Relaxed structures: Im-3m Na(100) on Fm-3m NdSb(100)

9 cells of Na(100) on 8 of NdSb(100), with [010] along [001]; the film is strained by +1.8% and +1.8% in the plane and −1.8% along its normal. The learned potential PET-MAD placed the film on the substrate, for up to three pairs of terminations. DFT then relaxed up to 6 Å on each side of the interface, with the rest of the substrate held and the rest of the film rigid, and the same atoms of each slab alone.

The interface (Na54Nd32Sb32), relaxed in r2SCAN+rVV10:
118
Lattice="9.0317 9.0317 0 -9.0317 9.0317 0 0 0 35.84" pbc="T T F"
Sb -0.003 0.017 6.617
Sb -4.519 4.532 6.617
Sb -0.003 4.532 6.617
Sb 4.513 4.532 6.617
Sb -4.519 9.048 6.617
Sb -0.003 9.048 6.617
Sb 4.512 9.048 6.617
Sb -0.003 13.564 6.617
Nd -2.258 2.276 6.772
Nd 2.258 2.276 6.772
Nd -6.774 6.792 6.772
Nd -2.258 6.792 6.772
Nd 2.258 6.792 6.772
Nd 6.773 6.792 6.772
Nd -2.258 11.307 6.772
Nd 2.258 11.307 6.772
Nd 0 0.011 9.932
Sb -2.262 2.27 9.949
Sb 2.254 2.27 9.949
Nd -4.516 4.527 9.932
Nd 0 4.527 9.932
Nd 4.516 4.527 9.932
Sb -6.778 6.786 9.949
Sb -2.262 6.786 9.949
Sb 2.254 6.786 9.949
Sb 6.77 6.786 9.949
Nd -4.516 9.043 9.932
Nd 0 9.043 9.932
Nd 4.516 9.043 9.932
Sb -2.262 11.302 9.949
Sb 2.254 11.302 9.949
Nd 0 13.559 9.932
Sb -0.001 0.016 13.085
Nd -2.257 2.277 13.131
Nd 2.256 2.277 13.131
Sb -4.52 4.523 13.114
Sb -0.001 4.535 13.119
Sb 4.518 4.523 13.115
Nd -6.774 6.782 13.113
Nd -2.266 6.782 13.142
Nd 2.264 6.782 13.142
Nd 6.773 6.782 13.114
Sb -4.52 9.042 13.115
Sb -0.001 9.03 13.118
Sb 4.519 9.042 13.114
Nd -2.257 11.288 13.132
Nd 2.255 11.287 13.13
Sb -0.001 13.549 13.085
Nd 0 13.57 16.102
Nd 0 18.054 16.102
Nd 0 4.537 16.168
Nd 0 9.023 16.168
Nd -4.563 9.06 16.159
Nd 4.564 9.062 16.155
Nd -4.468 13.531 16.157
Nd 4.467 13.531 16.156
Sb 2.22 15.812 16.449
Sb -2.244 2.273 16.548
Sb 2.244 11.288 16.544
Sb -2.221 15.812 16.454
Sb 2.244 2.271 16.554
Sb -2.244 11.289 16.558
Sb -2.302 6.779 16.668
Sb 2.302 6.781 16.669
Na -0.008 1.904 18.965
Na 0.02 11.654 18.966
Na -2.482 4.321 19.058
Na 2.474 4.328 19.054
Na -5.236 6.773 19.082
Na 5.209 6.784 19.076
Na -2.472 9.223 19.057
Na 2.484 9.244 19.057
Na 0.001 6.779 19.155
Na -0.013 15.812 19.394
Na -5.952 9.977 20.286
Na 5.951 9.966 20.337
Na -3.072 12.611 20.262
Na 3.086 12.629 20.377
Na -2.881 6.772 21.528
Na 2.865 6.782 21.529
Na 0.003 3.981 21.569
Na 0.005 9.577 21.571
Na 0.005 0.524 22.615
Na -0.014 13.035 22.614
Na -6.239 6.789 22.731
Na 6.232 6.773 22.723
Na 3.197 3.633 22.929
Na -3.188 9.927 22.93
Na -3.175 3.633 22.957
Na 3.188 9.916 22.953
Na -0.005 6.779 23.377
Na 0 3.768 25.008
Na -3.011 6.778 25.008
Na 3.011 6.778 25.008
Na -6.021 9.789 25.008
Na 0 9.789 25.008
Na 6.021 9.789 25.008
Na -3.011 12.799 25.008
Na 3.011 12.799 25.008
Na 0 15.81 25.008
Na -0.012 0.742 27.052
Na -3.022 3.753 27.052
Na 2.999 3.753 27.052
Na -6.033 6.763 27.052
Na -0.012 6.763 27.052
Na 6.009 6.763 27.052
Na -3.023 9.774 27.052
Na 2.999 9.774 27.052
Na -0.012 12.784 27.052
Na -0.012 3.757 29.104
Na -3.022 6.767 29.104
Na 2.999 6.767 29.104
Na -6.033 9.778 29.104
Na -0.012 9.778 29.104
Na 6.009 9.778 29.104
Na -3.022 12.789 29.104
Na 2.999 12.789 29.104
Na -0.012 15.799 29.104

The strained slab of Im-3m Na(100) alone (Na54), relaxed in r2SCAN+rVV10:
54
Lattice="9.0317 9.0317 0 -9.0317 9.0317 0 0 0 24" pbc="T T F"
Na -0.003 0.759 6.886
Na -3.009 3.781 6.885
Na 3.006 3.761 6.893
Na -6.019 6.789 6.895
Na -0.007 6.771 6.889
Na 6.02 6.776 6.875
Na -3.015 9.79 6.891
Na 3.003 9.79 6.874
Na -0.006 12.799 6.881
Na -0.003 3.766 8.98
Na -3.016 6.786 8.981
Na 3.004 6.782 8.967
Na -6.03 9.79 8.987
Na -0.002 9.792 8.97
Na 6.01 9.791 8.966
Na -3.015 12.806 8.979
Na 3.006 12.806 8.965
Na -0.002 15.813 8.976
Na -0.013 0.754 10.993
Na -3.018 3.765 10.992
Na 3.008 3.772 10.993
Na -6.026 6.777 10.989
Na -0.002 6.781 10.988
Na 6.013 6.786 10.993
Na -3.009 9.787 10.986
Na 3.007 9.788 10.989
Na 0.001 12.798 10.996
Na 0 3.769 13.03
Na -3.01 6.779 13.03
Na 3.011 6.779 13.03
Na -6.021 9.79 13.03
Na 0 9.79 13.03
Na 6.021 9.79 13.03
Na -3.01 12.8 13.03
Na 3.011 12.8 13.03
Na 0 15.811 13.03
Na -0.012 0.743 15.074
Na -3.022 3.754 15.074
Na 2.999 3.754 15.074
Na -6.033 6.765 15.074
Na -0.012 6.764 15.074
Na 6.009 6.765 15.074
Na -3.022 9.775 15.074
Na 2.999 9.775 15.074
Na -0.012 12.786 15.074
Na -0.012 3.758 17.126
Na -3.022 6.769 17.126
Na 2.999 6.769 17.126
Na -6.033 9.779 17.126
Na -0.012 9.779 17.126
Na 6.009 9.779 17.126
Na -3.022 12.79 17.126
Na 2.999 12.79 17.126
Na -0.012 15.8 17.126
